Relaxed structures from a DFT study of randomly placed Hf atoms on Al sites in HfAl (Cmcm); 6.2 per 100 lattice sites, or 12% of the Al sites

They can include metastable forms, forms that only their symmetry keeps from distorting, and reference structures, such as a clean host or a free molecule. Many lattices were held, and may come from another functional. Learned potentials proposed many of the starting structures, and made any amorphous part.

A periodic cell (84 Al and 108 Hf atoms), relaxed in PBEsol with the lattice free:
192
Lattice="-6.3867 10.8598 8.7512 6.3602 10.8686 -8.7829 -12.7377 0.0282 -8.7604" pbc="T T T"
Hf -6.371 9.051 -14.32
Al -7.939 11.66 -14.272
Hf -4.783 11.704 -14.248
Al -9.564 4.779 -12.169
Hf -7.925 7.319 -12.199
Al -1.634 10.099 -12.067
Al -7.892 10.169 -12.106
Hf -9.562 12.638 -12.092
Hf -3.216 12.768 -12.062
Al -9.572 15.533 -12.065
Hf -4.67 10.037 -12.033
Hf -6.374 12.725 -12
Hf -11.183 3.837 -10.041
Al -9.468 6.24 -9.966
Hf -9.593 9.132 -10.021
Al -6.479 6.157 -9.903
Hf -6.382 9.061 -9.922
Hf -0.027 9.095 -9.854
Al -11.187 11.637 -9.884
Al -8.017 11.654 -9.892
Hf -1.687 11.744 -9.87
Hf -11.179 14.495 -9.885
Hf -7.949 14.536 -9.868
Al -9.5 17.052 -9.887
Al 1.51 11.617 -9.826
Al -4.779 11.652 -9.791
Hf -4.781 14.503 -9.803
Hf -6.381 17.213 -9.842
Hf -3.197 9.061 -9.696
Hf -12.746 1.892 -7.661
Hf -9.52 4.571 -7.718
Al -6.423 4.639 -7.69
Al -12.644 4.749 -7.683
Al -3.296 4.717 -7.742
Hf -1.598 7.186 -7.657
Hf -11.077 7.264 -7.743
Hf -4.894 7.284 -7.742
Hf -7.987 9.996 -7.681
Al -11.075 10.117 -7.67
Al -1.536 10.121 -7.652
Al 1.599 10.127 -7.664
Al 4.751 10.112 -7.68
Hf 3.185 12.634 -7.694
Hf -12.726 12.681 -7.665
Hf -9.566 12.665 -7.665
Hf -6.422 12.682 -7.657
Al -9.577 15.533 -7.683
Al -12.713 15.562 -7.688
Hf -11.135 18.065 -7.733
Al -11.185 20.942 -7.747
Hf -9.429 1.651 -7.604
Hf -7.965 7.129 -7.604
Al -4.928 10.125 -7.637
Hf -3.232 12.657 -7.571
Hf 0.004 12.72 -7.638
Al -3.165 15.548 -7.636
Al -6.401 15.552 -7.615
Hf -7.973 18.129 -7.583
Hf -4.747 18.014 -7.504
Hf -9.511 19.932 -5.673
Hf -1.637 3.784 -5.627
Al -3.348 6.183 -5.58
Al 0.116 6.166 -5.573
Hf -3.222 9.093 -5.587
Al -7.918 0.717 -5.45
Hf -14.274 3.647 -5.484
Hf -4.748 3.572 -5.488
Al -6.312 6.144 -5.46
Al -12.706 6.214 -5.502
Hf 0.008 9.038 -5.535
Hf -12.717 9.091 -5.472
Hf 3.178 9.121 -5.463
Al -11.174 11.648 -5.504
Al -4.864 11.623 -5.481
Al -1.563 11.62 -5.506
Al 1.596 11.632 -5.51
Al -14.293 11.664 -5.495
Hf -11.164 14.506 -5.477
Hf -4.789 14.509 -5.464
Hf -1.575 14.502 -5.477
Hf 1.552 14.504 -5.483
Hf -14.361 14.554 -5.537
Al -9.599 17.046 -5.499
Al -12.714 17.053 -5.539
Al -0.066 17.087 -5.482
Hf -7.985 3.582 -5.405
Hf -11.14 3.726 -5.381
Al -9.563 6.184 -5.443
Hf -6.394 9.04 -5.365
Hf -9.559 9.074 -5.412
Al -7.971 11.63 -5.445
Hf -7.988 14.512 -5.447
Al -6.415 17.035 -5.412
Al -3.103 17.026 -5.438
Hf -6.356 19.93 -5.393
Hf -1.606 7.13 -3.571
Hf -15.958 12.741 -3.473
Al -0.087 4.702 -3.362
Hf -14.334 7.281 -3.374
Hf -11.167 7.297 -3.358
Al -14.423 10.153 -3.358
Al -11.107 10.195 -3.353
Hf -3.206 12.7 -3.409
Hf 0.005 12.715 -3.379
Al -12.812 15.552 -3.357
Hf -6.337 1.792 -3.274
Al -12.737 4.735 -3.275
Al -6.336 4.69 -3.279
Al -3.195 4.691 -3.335
Hf -4.722 7.336 -3.338
Hf 1.522 7.277 -3.286
Hf -1.654 9.964 -3.274
Al -7.999 10.128 -3.278
Al 1.484 10.129 -3.321
Al -4.711 10.153 -3.29
Hf -12.766 12.668 -3.313
Hf -9.568 12.711 -3.318
Hf -6.375 12.651 -3.27
Al -6.392 15.532 -3.275
Al -9.56 15.567 -3.31
Al -3.18 15.559 -3.291
Al -0.002 15.569 -3.302
Hf -11.179 18.006 -3.287
Hf -8.049 18.125 -3.319
Hf -4.776 18.092 -3.273
Hf 1.573 18.069 -3.306
Al -9.559 4.744 -3.236
Hf -7.95 7.213 -3.214
Hf -1.588 18.102 -3.228
Al -4.752 20.979 -3.248
Hf -3.225 1.817 -3.147
Hf -12.73 9.217 -1.296
Hf -14.41 14.413 -1.264
Hf -9.61 9.005 -1.218
Hf -6.342 9.071 -1.185
Al -14.418 11.6 -1.167
Al -11.151 11.66 -1.169
Hf -11.203 14.553 -1.209
Al -1.525 0.761 -1.053
Hf -4.801 3.593 -1.065
Hf -7.949 3.796 -1.065
Al -9.683 6.19 -1.066
Al -6.235 6.214 -1.09
Al -0.139 6.215 -1.131
Hf -3.142 6.318 -1.095
Hf -15.856 9.032 -1.057
Al -8.003 11.611 -1.14
Al -4.774 11.637 -1.105
Hf -1.633 11.719 -1.121
Hf -17.457 11.779 -1.131
Hf -8.016 14.515 -1.122
Hf -4.747 14.466 -1.14
Hf -1.601 14.595 -1.097
Al -9.587 17.066 -1.119
Al -6.431 17.076 -1.146
Al -3.198 17.057 -1.103
Al 0.002 17.053 -1.105
Hf -0.011 19.939 -1.149
Hf -3.217 19.955 -1.068
Hf -1.576 3.629 -1.042
Hf -0.009 9.023 -0.996
Hf -3.245 9.171 -0.867
Hf -8.004 7.217 1.026
Al -7.972 10.075 1.025
Hf -12.763 12.651 1.035
Hf -9.595 12.742 0.958
Hf -6.417 12.692 1.011
Al -6.338 15.558 0.996
Hf -4.812 18.142 0.983
Al -6.365 4.733 1.123
Al -3.21 4.663 1.134
Hf -11.03 10.037 1.097
Al -14.113 10.094 1.058
Al -4.96 10.129 1.138
Al -3.25 15.545 1.077
Hf -1.597 18.087 1.072
Hf -1.616 7.214 1.218
Hf -4.779 7.268 1.19
Al -1.554 10.125 1.173
Hf -3.251 12.612 1.166
Hf -3.247 9.077 3.231
Hf -8.109 11.706 3.249
Hf -4.861 14.435 3.23
Al -3.282 17.099 3.21
Al -3.21 6.152 3.324
Al -11.141 11.609 3.332
Al -4.919 11.596 3.269
Hf -9.537 8.982 3.387
Hf -6.443 9.07 3.386
Al -8.042 10.128 5.539
Al -4.716 10.078 5.459
Hf -6.409 12.668 5.456

A periodic cell (84 Al and 108 Hf atoms), relaxed in PBEsol with the lattice free:
192
Lattice="6.3673 0.0274 -13.1434 12.7255 -0.0052 8.7582 -1.6034 -16.3241 0.0289" pbc="T T T"
Hf 6.367 -9.084 -11.965
Al 6.394 -6.2 -11.996
Hf 4.728 -14.411 -11.899
Al 4.74 -11.588 -11.934
Hf 9.547 -12.706 -9.883
Al 6.356 -15.534 -9.778
Hf 6.384 -12.625 -9.783
Al 4.814 -10.087 -9.765
Al 8.01 -10.107 -9.817
Hf 8.022 -7.27 -9.805
Hf 4.777 -7.211 -9.827
Al 6.447 -4.719 -9.806
Al 9.486 -4.645 -9.832
Hf 9.586 -1.744 -9.806
Al 3.244 -15.599 -9.74
Hf 6.382 -1.844 -9.737
Hf 8.021 -14.508 -7.684
Hf 3.17 -9.032 -7.657
Hf 4.79 -3.609 -7.685
Hf 11.174 -3.544 -7.711
Al 7.976 -0.734 -7.653
Al 11.262 -0.72 -7.677
Hf 11.182 -14.564 -7.568
Hf 4.768 -14.459 -7.622
Al 11.058 -11.681 -7.635
Al 4.743 -11.585 -7.626
Al 8.032 -11.612 -7.649
Hf 6.38 -9.1 -7.583
Hf 12.743 -9.067 -7.63
Hf 9.56 -9.024 -7.565
Al 3.221 -6.153 -7.648
Al 6.331 -6.211 -7.644
Al 9.613 -6.136 -7.646
Al 12.638 -6.147 -7.633
Hf 7.954 -3.638 -7.601
Al 4.781 -0.743 -7.62
Hf 12.791 -12.763 -5.577
Hf 15.896 -15.565 -5.457
Hf 15.947 -12.706 -5.484
Hf 6.357 -12.546 -5.504
Al 7.963 -10.125 -5.466
Hf 14.399 -10.04 -5.459
Hf 11.185 -7.348 -5.469
Hf 7.957 -7.208 -5.53
Hf 14.321 -7.097 -5.478
Al 3.222 -4.664 -5.466
Al 6.294 -4.675 -5.487
Al 9.616 -4.633 -5.493
Hf 3.195 -1.791 -5.51
Hf 6.378 -1.79 -5.464
Hf 9.584 -1.739 -5.502
Al 12.845 -15.594 -5.404
Al 3.197 -15.54 -5.441
Al 9.491 -15.543 -5.433
Hf 6.374 -15.426 -5.414
Hf 3.181 -12.673 -5.425
Hf 9.516 -12.692 -5.377
Al 11.232 -10.204 -5.447
Al 4.679 -10.103 -5.438
Hf 4.721 -7.268 -5.447
Al 12.593 -4.681 -5.411
Al 16.052 -4.712 -5.375
Hf 12.749 -1.773 -5.435
Hf 15.952 -1.854 -5.309
Al 1.608 -0.774 -3.366
Hf 1.506 -14.519 -3.31
Hf 11.202 -14.5 -3.287
Al 11.237 -11.666 -3.276
Hf 14.339 -11.737 -3.266
Al 4.805 -11.604 -3.262
Al 7.87 -11.615 -3.269
Hf 9.562 -9.234 -3.316
Hf 6.377 -9.022 -3.321
Hf 9.583 -6.294 -3.296
Al 3.149 -6.185 -3.274
Al 6.357 -6.163 -3.317
Al 12.712 -6.157 -3.251
Hf 1.556 -3.668 -3.31
Hf 7.936 -3.675 -3.301
Hf 14.323 -3.655 -3.303
Hf 4.745 -3.594 -3.322
Al 7.958 -0.777 -3.269
Al 4.716 -0.723 -3.317
Al 11.182 -0.71 -3.286
Hf 4.711 -14.496 -3.193
Hf 7.961 -14.5 -3.19
Al 1.532 -11.657 -3.215
Hf 3.157 -9.088 -3.2
Hf 12.686 -9.005 -3.183
Al 15.906 -6.168 -3.205
Hf 11.133 -3.563 -3.211
Al 14.277 -0.768 -3.229
Al 17.595 -0.772 -3.19
Hf 14.347 -14.643 -3.078
Hf 15.919 -9.031 -3.092
Hf 17.57 -3.622 -3.144
Hf 3.143 -1.814 -1.169
Al -0.064 -15.579 -1.134
Al 3.082 -15.554 -1.098
Al 6.324 -15.562 -1.11
Al 9.594 -15.516 -1.101
Hf 3.16 -12.658 -1.092
Hf 6.337 -12.708 -1.084
Hf 9.529 -12.645 -1.147
Al 4.808 -10.103 -1.104
Al 7.918 -10.13 -1.11
Al 11.114 -10.146 -1.095
Hf 1.566 -7.244 -1.059
Hf 4.766 -7.226 -1.13
Hf 7.849 -7.201 -1.127
Hf 11.205 -7.224 -1.07
Al 3.198 -4.686 -1.12
Al 12.809 -4.661 -1.086
Al 6.225 -4.644 -1.127
Al 9.522 -4.622 -1.116
Al 15.864 -4.642 -1.054
Hf 6.307 -1.767 -1.143
Hf 12.713 -1.831 -1.106
Hf 15.942 -1.767 -1.065
Hf 9.569 -1.717 -1.112
Al 12.678 -15.611 -1.031
Hf -0.052 -12.73 -0.966
Hf 12.733 -12.711 -1.022
Hf 15.916 -12.696 -0.993
Al 1.56 -10.15 -1.038
Al 14.28 -10.102 -1.023
Hf 14.296 -7.191 -1.02
Hf 7.901 -3.559 0.948
Hf 4.715 -14.515 0.997
Hf 3.166 -9.064 1.039
Hf 6.386 -8.987 1.029
Hf 12.663 -8.984 1.034
Hf 11.132 -3.553 0.999
Al 7.879 -0.693 0.996
Al 11.214 -0.687 1
Hf 14.309 -14.553 1.118
Hf 7.917 -14.526 1.06
Hf 11.156 -14.465 1.066
Al 1.578 -11.649 1.14
Al 4.761 -11.622 1.055
Al 7.914 -11.641 1.057
Al 11.123 -11.614 1.053
Al 14.354 -11.62 1.121
Hf 9.511 -9.193 1.122
Hf 9.486 -6.304 1.114
Al 3.15 -6.178 1.085
Al 6.381 -6.124 1.081
Al 12.643 -6.123 1.114
Hf 1.575 -3.712 1.053
Hf 4.711 -3.614 1.136
Hf 1.495 -0.831 1.083
Al 4.708 -0.757 1.06
Al 14.299 -0.795 1.078
Hf 1.558 -14.535 1.16
Hf 14.297 -3.674 1.173
Hf 9.557 -1.666 3.041
Al 9.586 -15.553 3.184
Al 12.688 -15.616 3.242
Al 6.251 -15.548 3.225
Hf 12.731 -12.748 3.171
Hf 9.547 -12.648 3.168
Al 7.839 -10.145 3.25
Al 11.198 -10.136 3.229
Hf 4.766 -7.113 3.25
Hf 6.393 -1.841 3.19
Hf 12.671 -1.839 3.225
Al 3.261 -15.574 3.293
Hf 6.33 -12.67 3.266
Hf 4.731 -10.026 3.297
Hf 14.177 -10.005 3.35
Hf 11.178 -7.302 3.321
Hf 14.273 -7.083 3.277
Al 6.432 -4.671 3.291
Al 12.597 -4.672 3.305
Hf 9.461 -4.552 3.274
Hf 7.891 -7.287 3.392
Hf 7.952 -14.501 5.288
Al 11.081 -0.74 5.346
Hf 11.112 -14.568 5.369
Al 8.021 -11.659 5.397
Hf 9.58 -9.11 5.405
Hf 11.205 -11.673 5.477
Al 9.634 -6.22 5.535
Al 12.66 -6.162 5.526
Hf 11.048 -3.562 5.495
Hf 8.105 -0.892 5.468
Hf 12.673 -9.001 5.64
Hf 7.953 -3.792 5.711
Hf 12.705 -1.854 7.531
Al 12.638 -4.71 7.692
Al 11.102 -10.15 7.79
Hf 11.098 -7.328 7.796

A periodic cell (84 Al and 108 Hf atoms), relaxed in PBEsol with the lattice free:
192
Lattice="9.5362 10.8913 -0.0133 -4.7606 5.4236 13.1548 9.529 -10.8954 8.7937" pbc="T T T"
Al 1.604 -0.775 1.088
Hf 3.133 1.853 1.149
Al 6.381 4.708 1.094
Hf 7.964 7.229 1.095
Al 4.785 0.765 3.248
Hf 1.552 3.668 3.214
Hf 4.755 3.679 3.246
Hf 7.961 3.677 3.249
Al 6.323 6.239 3.224
Al 3.258 6.262 3.248
Hf 9.552 9.047 3.202
Hf 6.366 9.101 3.226
Al 7.981 11.617 3.207
Hf 3.184 -1.807 3.266
Al 1.543 0.728 3.251
Al 9.593 6.191 3.261
Hf 3.153 1.856 5.321
Hf 7.966 7.274 5.331
Hf 4.754 -3.649 5.438
Al 1.584 -0.787 5.447
Al 4.774 -0.73 5.437
Hf -0.003 1.822 5.417
Hf 6.328 1.884 5.385
Al 9.52 4.692 5.442
Al 3.073 4.763 5.356
Al 6.442 4.772 5.364
Al 8.041 10.125 5.373
Al 6.215 -6.214 5.504
Hf 7.84 -3.598 5.466
Al 7.9 -0.673 5.457
Al 11.139 -0.717 5.502
Hf 9.522 1.796 5.497
Hf 12.712 1.831 5.528
Al 12.685 4.683 5.468
Hf 4.792 7.225 5.453
Hf 11.108 7.242 5.493
Hf 4.761 3.824 7.357
Hf 7.891 -7.36 7.522
Hf 1.647 3.505 7.53
Hf -1.604 3.731 7.535
Hf 6.375 9.103 7.526
Hf 3.228 -1.884 7.635
Hf 9.472 -1.649 7.631
Hf 7.914 3.623 7.576
Hf 11.078 3.672 7.632
Al 0.082 6.213 7.626
Al 3.085 6.223 7.577
Al 6.481 6.245 7.588
Al 9.45 6.217 7.63
Al 12.736 6.161 7.644
Hf 9.532 -4.55 7.662
Hf 12.629 -1.848 7.722
Hf 6.356 -1.656 7.696
Al 1.625 0.683 7.657
Al 14.276 0.725 7.683
Al 7.822 0.821 7.67
Al 11.128 0.784 7.694
Hf 4.675 0.941 7.67
Hf 14.26 3.611 7.677
Hf 3.198 9.082 7.663
Hf 9.531 9.078 7.668
Hf 4.873 11.673 7.68
Hf 7.933 11.705 7.663
Hf 6.406 -4.61 7.779
Hf 9.515 -9.162 9.812
Hf 9.312 -6.246 9.845
Hf 14.3 -3.661 9.817
Al 14.302 -0.784 9.839
Al 17.47 -0.798 9.841
Hf 15.909 1.742 9.842
Hf 9.47 1.898 9.818
Al 9.493 4.711 9.847
Hf 4.799 7.18 9.802
Hf 11.108 7.198 9.792
Al 6.303 -6.335 9.889
Al 12.673 -6.175 9.879
Hf 4.64 -3.686 9.891
Al 1.651 -0.819 9.864
Al 4.707 -0.73 9.884
Al 11.003 -0.73 9.876
Al 8.017 -0.627 9.9
Hf 12.704 1.774 9.877
Hf 0.09 4.579 9.86
Hf 3.237 4.615 9.85
Hf 6.291 4.593 9.854
Al 12.597 4.638 9.851
Al 4.827 10.051 9.932
Al 7.918 10.08 9.912
Hf 11.106 -3.623 9.974
Hf 8.044 -3.433 9.953
Hf 0.049 1.67 9.96
Hf 3.131 1.782 10.022
Hf 1.612 7.21 9.967
Hf 7.938 7.22 9.953
Hf 6.432 12.755 10.032
Hf 6.323 1.716 10.068
Hf 6.362 -4.596 12.017
Hf 3.247 -1.952 11.996
Hf 12.662 -1.77 11.974
Hf 6.376 -1.65 12.043
Al 14.294 0.728 12.005
Al 11.049 0.769 12.048
Hf 14.258 3.601 12.025
Hf 9.548 9.048 12.044
Hf 4.806 14.52 12.036
Al 9.477 -4.688 12.128
Al 1.591 0.652 12.109
Al 4.674 0.679 12.149
Al 8.061 0.781 12.122
Hf 7.972 3.649 12.111
Hf 11.076 3.62 12.085
Al 12.665 6.115 12.072
Al -3.094 6.159 12.062
Al -0.08 6.203 12.125
Al 3.279 6.21 12.137
Al 6.368 6.203 12.14
Al 9.588 6.169 12.091
Hf 0.018 9.092 12.142
Hf 3.184 9.068 12.101
Al 1.627 11.602 12.053
Al 4.798 11.603 12.089
Al 7.984 11.577 12.116
Hf 7.892 -7.272 12.207
Hf 9.511 -1.834 12.15
Hf -1.535 3.566 12.164
Hf 1.625 3.623 12.188
Hf 4.758 3.587 12.235
Hf 6.402 9.071 12.192
Hf 15.901 1.793 14.116
Hf 11.126 -3.572 14.174
Al 14.208 -0.794 14.164
Al 11.147 -0.74 14.243
Hf 6.371 1.761 14.249
Hf 12.712 1.767 14.205
Hf 6.386 12.642 14.234
Al 6.214 -6.168 14.279
Al 9.631 -6.175 14.254
Hf 7.923 -3.668 14.338
Hf 4.66 -3.645 14.287
Hf 1.763 -0.94 14.309
Al 4.764 -0.815 14.27
Al 7.974 -0.758 14.277
Hf 0.042 1.761 14.32
Hf 3.145 1.868 14.273
Al 9.52 4.638 14.316
Al 12.72 4.626 14.29
Al 0.027 4.683 14.295
Al 3.158 4.746 14.312
Al 6.423 4.701 14.308
Hf 1.604 7.262 14.256
Hf 8.024 7.274 14.276
Al 4.767 10.114 14.26
Al 8.048 10.109 14.285
Hf 9.565 1.767 14.357
Hf 11.142 7.076 14.372
Hf 4.796 7.234 14.356
Hf 9.569 -1.792 16.388
Hf 1.626 3.581 16.449
Hf 4.774 3.756 16.437
Hf 6.376 9.074 16.415
Al 6.275 -4.689 16.475
Hf 6.397 -1.822 16.466
Al 1.6 0.691 16.487
Al 7.929 0.698 16.469
Al 11.21 0.706 16.48
Hf 4.721 0.808 16.475
Hf 7.903 3.535 16.482
Hf 11.154 3.559 16.488
Hf 14.35 3.641 16.544
Al 9.485 6.121 16.508
Al 12.748 6.096 16.507
Al 3.154 6.231 16.457
Al 6.442 6.204 16.477
Hf 9.523 9.038 16.483
Al 7.897 11.63 16.452
Hf 3.209 -1.932 16.618
Hf 7.969 -3.662 18.601
Hf 6.455 1.779 18.646
Al 6.484 -6.2 18.677
Hf 4.77 -3.764 18.712
Al 4.89 -0.861 18.654
Al 8.047 -0.816 18.664
Al 11.093 -0.83 18.668
Hf 9.546 1.723 18.65
Hf 12.749 1.732 18.714
Al 9.496 4.606 18.669
Al 12.678 4.608 18.676
Hf 11.112 7.174 18.654
Al 7.926 0.717 20.849
Hf 11.118 3.571 20.83
Al 12.679 6.109 20.824
Hf 6.39 -1.875 20.851
